Relaxed structures from a DFT study of these cases:
- an O vacancy with added 2 F near the interface of orthorhombic Hf0.5Zr0.5O2(100) on amorphous SiO2
- an O vacancy near the interface of orthorhombic Hf0.5Zr0.5O2(100) on amorphous SiO2

They can include metastable forms and reference structures, such as a clean host or a free molecule. Learned potentials proposed many of the starting structures, and made any amorphous part.

A periodic cell (F2Hf25O173Si37Zr25), relaxed in r2SCAN:
262
Lattice="11.3069 0 0 0.0483 11.343 0 0 0 25.8547" pbc="T T T"
O 9.684 8.017 0.019
O 11.191 10.292 0.036
O 6.739 1.077 0.138
O 2.875 6.024 0.205
O 4.941 7.66 0.235
O 7.26 8.85 0.25
O 9.312 1.887 0.266
O 0.328 6.791 0.347
O 4.889 4.133 0.395
O 2.451 10.937 0.38
Zr 9.112 4.134 0.936
Hf 1.087 4.978 0.936
Zr 2.431 1.861 0.954
Hf 3.56 9.317 1.071
Zr 11.3 8.631 1.197
Hf 5.923 2.789 1.346
Zr 4.656 5.847 1.31
Zr 6.841 10.71 1.264
Hf 10.47 0.63 1.435
Hf 8.236 7.421 1.409
O 8.806 10.751 1.735
O 4.265 1.609 1.771
O 10.916 3.695 1.818
O 6.604 6.218 1.861
O 1.863 8.463 1.891
O 7.698 3.337 2.418
O 2.034 3.44 2.429
O 5.33 10.104 2.401
O 0.947 1.111 2.464
O 8.905 5.627 2.582
O 9.923 7.944 2.57
O 6.5 1.038 2.73
O 3.236 5.609 2.696
O 4.164 7.942 2.665
O 11.045 10.257 2.691
O 0.715 6.13 2.947
O 5.3 4.042 2.996
O 7.493 8.695 2.968
O 3.02 10.742 3.029
O 9.794 1.635 3.107
Zr 4.613 0.53 3.618
Zr 0.272 2.874 3.616
Zr 2.427 7.346 3.628
Zr 7.069 5.136 3.651
Zr 9.28 9.715 3.729
Hf 7.958 1.833 4.014
Hf 3.438 4.098 4.028
Hf 10.316 6.319 4.017
Hf 5.657 8.611 3.962
Hf 1.267 10.905 3.986
O 3.494 2.004 4.448
O 10.334 4.254 4.511
O 5.828 6.55 4.467
O 1.249 8.816 4.505
O 8.1 11.121 4.523
O 0.513 1.307 5.041
O 5.07 10.355 5.027
O 7.305 3.575 5.058
O 2.757 5.836 5.144
O 9.578 8.114 5.067
O 1.683 3.58 5.227
O 8.478 5.851 5.224
O 6.183 1.314 5.314
O 3.951 8.102 5.267
O 10.721 10.405 5.283
O 4.698 4.275 5.71
O 0.185 6.541 5.725
O 6.973 8.829 5.674
O 2.475 11.102 5.719
O 9.171 2.031 5.759
Zr 2.31 1.825 6.29
Zr 9.121 4.104 6.302
Zr 4.582 6.372 6.289
Zr 0.082 8.656 6.284
Zr 6.865 10.907 6.283
Hf 10.375 0.656 6.624
Hf 5.876 2.901 6.648
Hf 8.137 7.451 6.601
Hf 3.647 9.698 6.615
Hf 1.371 5.161 6.665
O 6.441 6.265 7.111
O 1.931 8.568 7.133
O 4.156 1.754 7.163
O 10.962 3.991 7.165
O 8.69 10.85 7.184
O 0.835 1.157 7.627
O 5.406 10.247 7.647
O 7.64 3.45 7.72
O 3.157 5.679 7.711
O 9.903 7.983 7.663
O 6.55 1.16 7.948
O 2.014 3.412 7.923
O 8.793 5.712 7.853
O 4.273 8.001 7.875
O 11.051 10.248 7.854
O 7.523 8.591 8.338
O 9.781 1.764 8.421
O 5.26 3.983 8.398
O 0.756 6.287 8.353
O 3.055 10.845 8.372
Zr 4.767 0.652 8.921
Zr 6.946 5.249 8.917
Zr 2.495 7.477 8.909
Zr 9.246 9.767 8.904
Zr 0.197 2.906 8.959
Hf 10.217 6.453 9.206
Hf 1.221 10.882 9.198
Hf 7.939 1.952 9.335
Hf 3.439 4.123 9.317
Hf 5.704 8.704 9.289
O 5.683 6.624 9.688
O 1.192 8.813 9.669
O 10.329 4.384 9.838
O 3.6 2.019 9.952
O 8.287 11.291 10.021
O 0.692 1.29 10.178
O 5.144 10.475 10.233
O 2.723 5.871 10.262
O 9.599 8.193 10.259
O 7.299 3.723 10.408
O 8.415 5.999 10.417
O 10.707 10.456 10.422
O 6.176 1.478 10.597
O 1.657 3.583 10.578
O 3.886 8.243 10.574
O 4.661 4.336 11.03
O 11.32 6.576 11.036
O 6.977 8.934 10.962
O 9.151 2.205 11.066
O 2.297 10.889 11.111
Zr 2.326 1.645 11.461
Zr 9.032 4.285 11.498
Zr 4.434 6.441 11.477
Zr 0.122 8.71 11.477
Zr 6.662 10.962 11.652
Hf 9.797 0.397 11.76
Hf 1.2 5.228 11.857
Hf 8.225 7.577 11.869
Hf 5.89 3.068 12.093
O 6.379 6.375 12.172
O 1.819 8.306 12.318
Hf 3.341 9.575 12.348
O 10.888 3.878 12.458
O 8.363 10.938 12.627
F 0.54 1.3 12.702
O 2.956 5.813 12.828
O 9.888 8.212 12.909
O 3.488 0.893 12.965
O 8.795 5.797 13.005
O 10.926 10.397 13.007
O 6.087 1.274 13.106
O 5.204 10.365 13.128
O 1.824 3.186 13.19
O 7.428 3.817 13.228
O 4.61 7.731 13.229
F 9.87 1.894 13.483
Si 0.09 2.736 13.48
O 4.443 3.364 13.5
Si 6.101 7.221 13.602
O 7.298 8.258 13.576
Si 4.829 0.495 13.803
O 0.739 5.826 13.764
Si 10.322 9.304 14.058
Si 7.821 5.144 14.16
O 2.725 9.849 14.235
Si 3.063 3.431 14.324
Si 2.218 6.077 14.324
O 6.49 5.997 14.64
O 0.305 8.736 14.83
O 0.184 2.752 15.052
O 2.816 4.807 15.134
O 2.495 7.388 15.201
Si 1.877 8.893 15.206
O 9.2 9.598 15.182
O 4.824 0.68 15.422
O 2.872 2.283 15.454
O 8.72 4.962 15.489
O 0.409 0.271 16.065
Si 11.202 1.779 16.302
Si 4.124 1.835 16.361
O 5.052 3.174 16.531
O 9.565 7.324 16.454
O 9.6 1.687 16.552
Si 9.436 5.736 16.736
Si 9.237 8.908 16.663
O 1.798 9.476 16.736
O 10.809 4.94 17.079
Si 0.583 10.438 17.199
O 7.501 3.068 17.282
O 10.473 9.646 17.436
O 0.596 2.568 17.527
O 7.81 9.096 17.455
Si 6.05 3.583 17.74
Si 8.717 2.173 17.814
O 3.695 1.397 17.869
O 8.643 5.579 18.121
Si 11.071 3.784 18.205
O 6.112 5.155 18.157
O 8.11 0.893 18.584
O 0.926 11.239 18.563
O 9.693 3.085 18.746
Si 7.089 8.9 18.923
O 5.587 2.738 19.039
Si 7.349 5.803 19.024
O 5.471 9.052 19.192
Si 4.269 1.85 19.336
O 0.609 4.354 19.422
O 7.317 7.37 19.354
O 1.267 6.923 19.736
Si 8.444 0.083 19.94
O 7.797 9.971 19.91
Si 0.308 10.94 20.024
O 4.72 0.538 20.139
O 10.068 11.288 20.087
O 0.49 9.363 20.211
O 3.308 2.673 20.373
O 7.491 5.042 20.436
Si 1.153 5.459 20.423
O 3.071 8.775 20.398
Si 1.553 8.251 20.625
Si 4.679 8.803 20.609
O 2.629 5.106 20.94
O 0.979 0.466 21.159
O 7.949 0.952 21.189
O 5.085 4.382 21.183
Si 3.579 3.913 21.419
O 5.149 7.443 21.36
Si 4.695 0.166 21.719
Si 6.582 4.624 21.701
O 0.186 5.543 21.721
O 5.068 9.938 21.703
O 1.168 7.927 22.17
O 7.197 3.269 22.301
O 3.268 0.434 22.369
Si 7.239 1.67 22.416
Si 1.699 0.672 22.572
O 5.758 1.045 22.559
O 6.493 5.783 22.833
Si 0.48 6.633 22.884
Si 5.447 7.023 22.9
O 3.405 3.669 23.019
O 1.406 2.153 23.158
O 4.083 6.668 23.677
O 10.417 6.826 23.708
O 6.157 8.225 23.748
O 1.24 10.938 23.682
O 8.111 1.391 23.761
O 1.613 6.178 23.928
Si 2.529 2.866 24.129
Si 2.83 6.946 24.699
O 3.324 1.746 24.965
O 2.654 8.48 25.176
Si 7.939 1.909 25.26
Si 10.189 6.471 25.286
Si 5.875 8.685 25.255
Si 1.147 11.12 25.268
O 1.887 3.604 25.479
O 10.683 4.814 25.511
O 7.449 3.414 25.62
O 5.204 10.114 25.631
O 0.602 1.248 25.788
O 8.641 5.923 25.821

A periodic cell (F2Hf25O173Si37Zr25, charge +1, net moment 1 μB), relaxed in r2SCAN:
262
Lattice="11.3069 0 0 0.0483 11.343 0 0 0 25.8547" pbc="T T T"
O 9.682 8.02 0.01
O 11.181 10.282 0.037
O 6.744 1.092 0.14
O 2.826 6.008 0.087
O 4.713 7.788 0.239
O 9.312 1.901 0.272
O 0.329 6.78 0.309
O 7.162 8.827 0.273
O 2.447 10.868 0.336
O 4.878 4.191 0.405
Zr 9.098 4.142 0.942
Zr 2.434 1.866 0.973
Hf 1.056 4.966 0.959
Zr 11.322 8.614 1.191
Hf 5.911 2.827 1.341
Zr 4.62 5.934 1.264
Zr 6.87 10.745 1.272
Hf 10.48 0.633 1.431
Hf 8.227 7.436 1.401
Hf 3.649 9.548 1.362
O 8.818 10.748 1.714
O 4.274 1.609 1.788
O 10.905 3.704 1.835
O 6.558 6.265 1.836
O 1.953 8.454 1.751
O 2.024 3.447 2.443
O 7.693 3.358 2.417
O 0.963 1.108 2.472
O 5.381 10.149 2.478
O 3.211 5.627 2.624
O 8.875 5.654 2.579
O 9.931 7.955 2.559
O 6.522 1.071 2.727
O 4.184 7.979 2.75
O 11.061 10.258 2.682
O 0.707 6.171 2.917
O 5.3 4.04 3.01
O 7.513 8.697 2.986
O 3.048 10.751 3.018
O 9.803 1.634 3.104
Zr 0.271 2.885 3.635
Zr 2.424 7.348 3.637
Zr 4.689 0.598 3.686
Zr 7.058 5.151 3.651
Zr 9.293 9.722 3.732
Hf 7.981 1.857 4.02
Hf 3.442 4.12 4.01
Hf 10.304 6.339 4.017
Hf 5.699 8.616 4.027
Hf 1.258 10.93 4.005
O 3.499 2.029 4.446
O 10.34 4.275 4.504
O 5.847 6.561 4.484
O 1.267 8.832 4.458
O 8.105 11.134 4.518
O 0.515 1.323 5.046
O 7.312 3.597 5.056
O 2.772 5.852 5.107
O 9.588 8.13 5.065
O 5.076 10.379 5.053
O 1.691 3.596 5.227
O 8.489 5.866 5.228
O 6.178 1.336 5.296
O 3.974 8.112 5.308
O 10.75 10.418 5.274
O 4.694 4.288 5.704
O 0.21 6.564 5.698
O 6.993 8.851 5.7
O 2.489 11.117 5.704
O 9.178 2.045 5.757
Zr 2.317 1.845 6.303
Zr 9.123 4.122 6.314
Zr 4.59 6.379 6.314
Zr 0.091 8.666 6.29
Zr 6.878 10.931 6.303
Hf 10.38 0.669 6.638
Hf 8.151 7.459 6.622
Hf 3.657 9.715 6.634
Hf 5.875 2.928 6.657
Hf 1.371 5.174 6.665
O 6.451 6.279 7.116
O 1.933 8.586 7.123
O 4.165 1.765 7.161
O 10.969 4.01 7.16
O 8.703 10.858 7.181
O 0.844 1.167 7.621
O 7.645 3.464 7.719
O 3.153 5.692 7.699
O 9.923 7.99 7.66
O 5.424 10.257 7.659
O 6.56 1.175 7.934
O 2.02 3.423 7.922
O 8.801 5.725 7.86
O 4.273 8.016 7.893
O 11.056 10.26 7.853
O 0.758 6.297 8.344
O 7.538 8.593 8.349
O 9.791 1.778 8.413
O 5.261 4 8.39
O 3.064 10.863 8.371
Zr 4.782 0.663 8.931
Zr 6.954 5.261 8.934
Zr 2.5 7.488 8.92
Zr 9.255 9.773 8.918
Zr 0.208 2.919 8.966
Hf 10.228 6.461 9.22
Hf 1.229 10.887 9.202
Hf 7.95 1.957 9.339
Hf 3.443 4.13 9.33
Hf 5.711 8.712 9.304
O 5.689 6.633 9.689
O 1.191 8.818 9.664
O 10.34 4.392 9.844
O 3.614 2.027 9.965
O 8.292 11.296 10.013
O 0.711 1.302 10.165
O 5.145 10.486 10.241
O 2.727 5.88 10.258
O 9.608 8.2 10.263
O 7.308 3.725 10.401
O 8.424 6.003 10.425
O 10.716 10.467 10.426
O 6.186 1.482 10.586
O 1.668 3.588 10.582
O 3.893 8.254 10.576
O 4.675 4.351 11.023
O 11.333 6.584 11.039
O 6.984 8.939 10.968
O 9.161 2.207 11.06
O 2.287 10.89 11.106
Zr 2.333 1.638 11.469
Zr 9.033 4.286 11.507
Zr 4.433 6.457 11.484
Zr 0.134 8.72 11.488
Zr 6.666 10.962 11.659
Hf 9.802 0.397 11.771
Hf 1.199 5.227 11.865
Hf 8.231 7.582 11.884
Hf 5.885 3.066 12.083
O 6.379 6.392 12.171
O 1.832 8.316 12.317
Hf 3.345 9.6 12.377
O 10.886 3.878 12.467
O 8.368 10.933 12.628
F 0.52 1.297 12.672
O 2.961 5.805 12.827
O 9.9 8.209 12.915
O 3.483 0.824 12.966
O 8.789 5.794 13.012
O 10.934 10.393 13.015
O 6.079 1.27 13.095
O 5.233 10.35 13.144
O 1.817 3.161 13.191
O 7.416 3.818 13.215
O 4.608 7.74 13.233
F 9.856 1.894 13.479
Si 0.084 2.723 13.48
O 4.418 3.325 13.47
Si 6.099 7.229 13.607
O 7.305 8.257 13.588
Si 4.839 0.479 13.812
O 0.747 5.813 13.77
Si 10.337 9.296 14.069
Si 7.803 5.14 14.159
Si 3.056 3.406 14.324
Si 2.229 6.059 14.329
O 2.735 9.836 14.262
O 6.473 5.993 14.634
O 0.32 8.717 14.831
O 0.194 2.686 15.048
O 2.823 4.784 15.131
O 2.511 7.366 15.206
Si 1.889 8.867 15.224
O 9.219 9.599 15.192
O 4.838 0.671 15.428
O 2.88 2.26 15.454
O 8.691 4.938 15.488
O 0.404 0.212 16.101
Si 11.2 1.724 16.304
Si 4.135 1.827 16.367
O 9.549 7.302 16.422
O 5.067 3.164 16.523
O 9.599 1.658 16.555
Si 9.43 5.716 16.719
Si 9.237 8.885 16.662
O 1.806 9.426 16.759
O 10.805 4.906 17.024
Si 0.586 10.378 17.231
O 7.513 3.059 17.293
O 7.809 9.091 17.446
O 0.605 2.523 17.514
O 10.477 9.585 17.463
Si 6.06 3.585 17.732
Si 8.729 2.164 17.821
O 3.704 1.405 17.879
O 6.128 5.163 18.123
O 8.668 5.579 18.125
Si 11.091 3.763 18.157
O 8.12 0.894 18.604
O 0.941 11.144 18.61
O 9.72 3.082 18.735
Si 7.089 8.902 18.913
O 5.583 2.771 19.048
Si 7.357 5.806 19.004
O 5.471 9.07 19.183
Si 4.272 1.873 19.343
O 0.687 4.366 19.315
O 7.308 7.37 19.34
O 1.316 6.946 19.722
O 7.796 9.963 19.91
Si 8.445 0.074 19.953
Si 0.307 10.913 20.074
O 10.067 11.265 20.108
O 4.726 0.563 20.151
O 3.315 2.694 20.386
O 7.478 5.038 20.415
Si 1.135 5.464 20.359
O 3.082 8.801 20.442
O 0.49 9.354 20.392
Si 4.696 8.833 20.606
Si 1.586 8.231 20.679
O 2.55 5.088 21.02
O 0.974 0.505 21.164
O 7.942 0.942 21.202
O 5.055 4.452 21.206
O 5.171 7.47 21.347
Si 3.565 3.925 21.443
O 0.036 5.556 21.556
Si 4.699 0.184 21.727
Si 6.575 4.644 21.687
O 5.093 9.96 21.706
O 1.257 7.78 22.22
O 7.171 3.28 22.288
O 3.267 0.428 22.382
Si 7.233 1.683 22.415
Si 1.698 0.678 22.574
O 5.753 1.06 22.583
O 6.534 5.818 22.819
Si 0.418 6.497 22.809
Si 5.448 7.018 22.872
O 3.436 3.636 23.047
O 1.41 2.148 23.191
O 4.06 6.539 23.564
O 10.413 6.778 23.692
O 1.233 10.928 23.675
O 8.114 1.423 23.76
O 1.539 5.805 23.76
O 6.017 8.236 23.798
Si 2.54 2.852 24.152
Si 2.73 6.647 24.461
O 2.303 8.223 24.797
O 3.335 1.736 24.998
Si 7.941 1.927 25.26
Si 10.178 6.464 25.279
Si 5.754 8.734 25.297
Si 1.132 11.108 25.26
O 1.897 3.582 25.519
O 10.667 4.803 25.526
O 7.438 3.428 25.626
O 5.162 10.191 25.72
O 0.613 1.235 25.8
O 8.631 5.929 25.82

A periodic cell (F2Hf25O173Si37Zr25, charge +2), relaxed in r2SCAN:
262
Lattice="11.3069 0 0 0.0483 11.343 0 0 0 25.8547" pbc="T T T"
O 9.694 8.009 0.019
O 11.197 10.294 0.045
O 6.738 1.082 0.141
O 2.869 6.008 0.167
O 9.308 1.897 0.276
O 4.926 7.675 0.255
O 7.257 8.85 0.254
O 2.469 10.952 0.348
O 4.89 4.159 0.389
O 0.333 6.792 0.351
Zr 9.102 4.127 0.95
Zr 2.408 1.863 0.988
Hf 1.077 4.986 0.99
Zr 11.309 8.635 1.204
Hf 3.597 9.38 1.154
Hf 5.916 2.794 1.34
Zr 4.662 5.867 1.319
Zr 6.849 10.718 1.259
Hf 10.464 0.633 1.434
Hf 8.232 7.42 1.413
O 8.807 10.751 1.733
O 4.254 1.616 1.775
O 10.913 3.692 1.829
O 6.606 6.219 1.862
O 1.883 8.471 1.877
O 7.686 3.338 2.423
O 2.023 3.43 2.443
O 5.335 10.105 2.409
O 0.945 1.105 2.468
O 8.9 5.626 2.587
O 9.923 7.946 2.567
O 6.491 1.045 2.729
O 3.197 5.606 2.659
O 4.168 7.938 2.693
O 11.045 10.255 2.693
O 0.704 6.135 2.94
O 5.288 4.063 2.985
O 7.495 8.688 2.977
O 3.022 10.727 2.991
O 9.79 1.632 3.11
Zr 4.627 0.538 3.633
Zr 0.256 2.87 3.637
Zr 2.43 7.34 3.646
Zr 7.069 5.134 3.659
Zr 9.279 9.716 3.732
Hf 7.956 1.833 4.02
Hf 3.435 4.099 4.02
Hf 10.305 6.324 4.024
Hf 5.668 8.605 3.984
Hf 1.266 10.904 3.989
O 3.495 2.005 4.444
O 10.333 4.26 4.517
O 5.829 6.548 4.472
O 1.255 8.817 4.497
O 8.093 11.12 4.525
O 0.514 1.301 5.043
O 5.068 10.355 5.035
O 7.302 3.574 5.06
O 2.762 5.83 5.129
O 9.575 8.115 5.069
O 1.683 3.576 5.231
O 8.477 5.852 5.231
O 6.174 1.314 5.31
O 3.95 8.097 5.285
O 10.727 10.404 5.281
O 4.695 4.272 5.705
O 0.195 6.548 5.716
O 6.971 8.831 5.69
O 2.49 11.102 5.701
O 9.172 2.032 5.757
Zr 2.314 1.825 6.294
Zr 9.117 4.105 6.311
Zr 4.585 6.364 6.297
Zr 0.074 8.655 6.287
Zr 6.862 10.912 6.291
Hf 10.373 0.656 6.626
Hf 8.136 7.448 6.611
Hf 3.649 9.7 6.626
Hf 5.872 2.903 6.652
Hf 1.367 5.157 6.661
O 6.442 6.268 7.117
O 1.923 8.582 7.139
O 4.156 1.755 7.175
O 10.96 3.999 7.168
O 8.689 10.851 7.185
O 0.836 1.155 7.623
O 7.637 3.45 7.722
O 3.15 5.681 7.702
O 9.901 7.982 7.666
O 5.41 10.247 7.672
O 6.547 1.16 7.947
O 2.013 3.412 7.925
O 8.793 5.712 7.861
O 4.267 8.004 7.888
O 11.047 10.244 7.857
O 0.754 6.295 8.347
O 9.784 1.768 8.418
O 5.259 3.994 8.393
O 7.521 8.592 8.353
O 3.056 10.854 8.364
Zr 4.768 0.651 8.932
Zr 6.943 5.25 8.924
Zr 2.491 7.467 8.905
Zr 9.24 9.771 8.904
Zr 0.197 2.914 8.96
Hf 10.221 6.454 9.211
Hf 1.219 10.898 9.186
Hf 7.94 1.95 9.332
Hf 3.441 4.122 9.318
Hf 5.699 8.709 9.299
O 5.684 6.639 9.692
O 1.203 8.82 9.688
O 10.352 4.397 9.856
O 3.61 2.024 9.965
O 8.282 11.286 10.024
O 0.693 1.302 10.176
O 2.729 5.871 10.256
O 9.605 8.197 10.265
O 5.1 10.473 10.291
O 7.303 3.719 10.402
O 8.423 5.995 10.418
O 10.708 10.463 10.421
O 6.182 1.472 10.594
O 1.667 3.582 10.58
O 3.878 8.251 10.584
O 4.675 4.347 11.027
O 0.044 6.604 11.039
O 6.977 8.936 10.974
O 9.154 2.202 11.061
O 2.289 10.908 11.069
Zr 2.324 1.651 11.463
Zr 9.028 4.278 11.506
Zr 4.437 6.437 11.484
Zr 0.099 8.737 11.476
Zr 6.681 10.969 11.663
Hf 9.808 0.406 11.767
Hf 1.19 5.215 11.847
Hf 8.226 7.562 11.861
Hf 5.891 3.061 12.084
O 6.386 6.373 12.172
O 1.871 8.361 12.296
Hf 3.421 9.653 12.258
O 10.886 3.872 12.463
O 8.381 10.937 12.636
F 0.525 1.284 12.695
O 2.945 5.809 12.815
O 3.492 0.778 12.938
O 9.879 8.2 12.903
O 8.795 5.79 13.004
O 10.932 10.366 13.002
O 6.087 1.263 13.1
O 1.814 3.155 13.187
O 7.421 3.814 13.222
O 4.615 7.719 13.229
O 5.245 10.337 13.163
F 9.859 1.888 13.482
Si 0.079 2.723 13.486
O 4.406 3.297 13.46
Si 6.102 7.21 13.606
O 7.295 8.262 13.574
Si 4.846 0.476 13.815
O 0.74 5.829 13.759
Si 10.309 9.282 14.063
O 2.663 9.795 14.141
Si 7.828 5.132 14.167
Si 3.05 3.393 14.323
Si 2.226 6.055 14.322
O 6.502 5.997 14.642
O 0.297 8.685 14.809
O 0.175 2.747 15.055
O 2.823 4.781 15.118
O 2.506 7.366 15.195
Si 1.861 8.853 15.185
O 9.201 9.591 15.186
O 4.816 0.665 15.426
O 2.863 2.249 15.449
O 8.729 4.948 15.486
O 0.401 0.268 16.056
Si 11.186 1.773 16.307
Si 4.116 1.823 16.373
O 9.564 7.316 16.441
O 5.039 3.165 16.525
O 9.587 1.681 16.552
Si 9.436 5.73 16.739
Si 9.248 8.899 16.672
O 1.823 9.492 16.683
O 10.81 4.936 17.075
Si 0.601 10.438 17.186
O 7.487 3.067 17.278
O 10.506 9.624 17.423
O 0.587 2.556 17.529
O 7.829 9.103 17.465
Si 6.037 3.583 17.738
Si 8.704 2.175 17.816
O 3.681 1.39 17.877
O 6.101 5.157 18.147
O 8.634 5.581 18.115
Si 11.067 3.778 18.203
O 8.093 0.9 18.591
O 0.97 11.215 18.553
O 9.685 3.09 18.741
Si 7.104 8.911 18.933
O 5.566 2.746 19.039
Si 7.337 5.807 19.016
O 5.488 9.085 19.2
Si 4.251 1.857 19.343
O 7.307 7.373 19.348
O 0.622 4.353 19.406
O 1.262 6.939 19.718
Si 8.463 0.09 19.938
O 7.832 9.969 19.921
Si 0.327 10.948 20.011
O 10.095 11.329 20.046
O 4.695 0.548 20.156
O 0.483 9.373 20.23
O 3.288 2.684 20.377
O 7.478 5.044 20.428
Si 1.152 5.471 20.396
O 3.073 8.787 20.391
Si 1.557 8.259 20.615
Si 4.683 8.825 20.604
O 2.629 5.134 20.929
O 1.013 0.469 21.147
O 7.98 0.95 21.199
O 5.081 4.375 21.204
Si 3.565 3.931 21.408
O 5.157 7.46 21.351
Si 4.7 0.178 21.734
Si 6.584 4.624 21.699
O 0.173 5.548 21.689
O 5.057 9.948 21.718
O 1.184 7.921 22.166
O 7.212 3.276 22.304
O 3.286 0.459 22.422
Si 7.257 1.676 22.41
Si 1.707 0.663 22.569
O 5.775 1.053 22.561
O 6.495 5.79 22.831
Si 0.472 6.628 22.852
Si 5.461 7.035 22.881
O 3.36 3.703 23.015
O 1.398 2.128 23.197
O 4.081 6.689 23.656
O 10.417 6.818 23.698
O 1.238 10.923 23.676
O 8.121 1.4 23.765
O 6.149 8.229 23.759
O 1.599 6.154 23.901
Si 2.51 2.891 24.124
Si 2.818 6.919 24.651
O 3.365 1.821 24.992
O 2.616 8.436 25.21
Si 7.938 1.916 25.257
Si 10.193 6.464 25.268
Si 5.865 8.686 25.262
Si 1.141 11.121 25.257
O 1.863 3.609 25.494
O 10.693 4.816 25.532
O 7.441 3.418 25.633
O 5.193 10.115 25.651
O 0.607 1.25 25.789
O 8.652 5.919 25.823
